Relaxed surfaces of PbPd5Mg5Rh (P4/mmm)

Miller indices refer to the conventional cell with roughly a = 4.5 Å, c = 19.1 Å. A slab's termination, or an adsorbate's site, needn't be the most stable one. Unless it was free, the lattice is the bulk crystal's, which may come from another functional.

A (001) slab (10 Mg, 2 Pb, 10 Pd and 2 Rh atoms), relaxed in r2SCAN:
24
Lattice="4.4899 0 0 0 4.4899 0 0 0 33.7823" pbc="T T F"
Pb 2.245 0 7.484
Pd 2.245 2.245 9.136
Pd 0 0 9.153
Mg 0 2.245 10.636
Mg 2.245 0 10.741
Rh 0 0 12.228
Pd 2.245 2.245 12.232
Mg 0 2.245 13.734
Mg 2.245 0 13.759
Pd 0 0 15.328
Pd 2.245 2.245 15.338
Mg 2.245 0 16.898
Mg 0 2.245 16.885
Pd 2.245 2.245 18.444
Pd 0 0 18.454
Mg 2.245 0 20.048
Mg 0 2.245 20.024
Rh 0 0 21.555
Pd 2.245 2.245 21.55
Mg 0 2.245 23.041
Mg 2.245 0 23.146
Pd 0 0 24.63
Pd 2.245 2.245 24.646
Pb 0 2.245 26.299

A (001) slab (10 Mg, 2 Pb, 10 Pd and 2 Rh atoms), relaxed in r2SCAN with the first 12 atoms held:
24
Lattice="4.4899 0 0 0 4.4899 0 0 0 31.7931" pbc="T T F"
Mg 2.245 0 11.776
Mg 0 2.245 11.776
Pd 0 0 13.353
Pd 2.245 2.245 13.361
Mg 2.245 0 14.902
Mg 0 2.245 14.902
Pd 2.245 2.245 16.443
Pd 0 0 16.451
Mg 2.245 0 18.027
Mg 0 2.245 18.027
Rh 0 0 19.525
Pd 2.245 2.245 19.528
Pd 2.245 2.245 7.349
Pd 0 0 7.364
Mg 2.245 0 8.733
Mg 0 2.245 8.733
Rh 0 0 10.283
Pd 2.245 2.245 10.282
Mg 2.245 0 21.079
Mg 0 2.245 21.079
Pd 0 0 22.608
Pd 2.245 2.245 22.623
Pb 2.245 0 24.574
Pb 0 2.245 24.574

A (001) slab (10 Mg, 2 Pb, 10 Pd and 2 Rh atoms), relaxed in RPBE:
24
Lattice="4.5906 0 0 0 4.5906 0 0 0 34.1779" pbc="T T F"
Pb 2.295 0 7.459
Pd 0 0 9.179
Pd 2.295 2.295 9.157
Mg 0 2.295 10.696
Mg 2.295 0 10.799
Rh 0 0 12.323
Pd 2.295 2.295 12.33
Mg 2.295 0 13.886
Mg 0 2.295 13.862
Pd 0 0 15.491
Pd 2.295 2.295 15.508
Mg 2.295 0 17.094
Mg 0 2.295 17.083
Pd 0 0 18.687
Pd 2.295 2.295 18.67
Mg 2.295 0 20.315
Mg 0 2.295 20.292
Pd 2.295 2.295 21.848
Rh 0 0 21.855
Mg 0 2.295 23.379
Mg 2.295 0 23.482
Pd 0 0 24.999
Pd 2.295 2.295 25.021
Pb 0 2.295 26.719

A (001) slab with H added as an adsorbate (1 H, 20 Mg, 4 Pb, 20 Pd and 4 Rh atoms), relaxed in RPBE with the first 42 atoms held:
49
Lattice="4.5906 4.5906 0 -4.5906 4.5906 0 0 0 34.1779" pbc="T T F"
Pb -2.295 4.591 6.209
Pb 2.295 4.591 6.209
Pd 0 0 7.929
Pd -2.295 2.295 7.907
Pd 2.295 2.295 7.907
Pd 0 4.591 7.929
Mg 0 2.295 9.446
Mg 0 6.886 9.446
Mg -2.295 4.591 9.549
Mg 2.295 4.591 9.549
Rh 0 0 11.073
Pd -2.295 2.295 11.08
Pd 2.295 2.295 11.08
Rh 0 4.591 11.073
Mg 0 2.295 12.612
Mg -2.295 4.591 12.636
Mg 2.295 4.591 12.636
Mg 0 6.886 12.612
Pd 0 0 14.241
Pd 0 4.591 14.241
Pd -2.295 2.295 14.258
Pd 2.295 2.295 14.258
Mg 0 2.295 15.833
Mg -2.295 4.591 15.844
Mg 2.295 4.591 15.844
Mg 0 6.886 15.833
Pd 0 0 17.437
Pd -2.295 2.295 17.42
Pd 2.295 2.295 17.42
Pd 0 4.591 17.437
Mg 0 2.295 19.042
Mg 0 6.886 19.042
Mg -2.295 4.591 19.065
Mg 2.295 4.591 19.065
Rh 0 0 20.605
Pd -2.295 2.295 20.598
Pd 2.295 2.295 20.598
Rh 0 4.591 20.605
Mg 0 2.295 22.129
Mg 0 6.886 22.129
Mg -2.295 4.591 22.232
Mg 2.295 4.591 22.232
Pd 2.295 2.342 23.746
Pd 0.045 4.591 23.73
Pd -0.008 0.025 23.811
Pd -2.27 2.271 23.841
H -3.134 3.738 24.313
Pb 0.049 2.331 25.514
Pb -0.107 6.79 25.568

A (001) slab with H added as an adsorbate (1 H, 20 Mg, 4 Pb, 20 Pd and 4 Rh atoms), relaxed in RPBE with the first 42 atoms held:
49
Lattice="4.5906 4.5906 0 -4.5906 4.5906 0 0 0 34.1779" pbc="T T F"
Pb -2.295 4.591 6.209
Pb 2.295 4.591 6.209
Pd 0 0 7.929
Pd -2.295 2.295 7.907
Pd 2.295 2.295 7.907
Pd 0 4.591 7.929
Mg 0 2.295 9.446
Mg 0 6.886 9.446
Mg -2.295 4.591 9.549
Mg 2.295 4.591 9.549
Rh 0 0 11.073
Pd -2.295 2.295 11.08
Pd 2.295 2.295 11.08
Rh 0 4.591 11.073
Mg 0 2.295 12.612
Mg -2.295 4.591 12.636
Mg 2.295 4.591 12.636
Mg 0 6.886 12.612
Pd 0 0 14.241
Pd 0 4.591 14.241
Pd -2.295 2.295 14.258
Pd 2.295 2.295 14.258
Mg 0 2.295 15.833
Mg -2.295 4.591 15.844
Mg 2.295 4.591 15.844
Mg 0 6.886 15.833
Pd 0 0 17.437
Pd -2.295 2.295 17.42
Pd 2.295 2.295 17.42
Pd 0 4.591 17.437
Mg 0 2.295 19.042
Mg 0 6.886 19.042
Mg -2.295 4.591 19.065
Mg 2.295 4.591 19.065
Rh 0 0 20.605
Pd -2.295 2.295 20.598
Pd 2.295 2.295 20.598
Rh 0 4.591 20.605
Mg 0 2.295 22.129
Mg 0 6.886 22.129
Mg -2.295 4.591 22.232
Mg 2.295 4.591 22.232
Pd -0.006 4.591 23.704
Pd 4.586 4.591 23.709
Pd -2.29 2.299 23.763
Pd -2.29 6.883 23.763
H 4.566 4.591 25.376
Pb 0.008 2.349 25.536
Pb 0.008 6.833 25.536
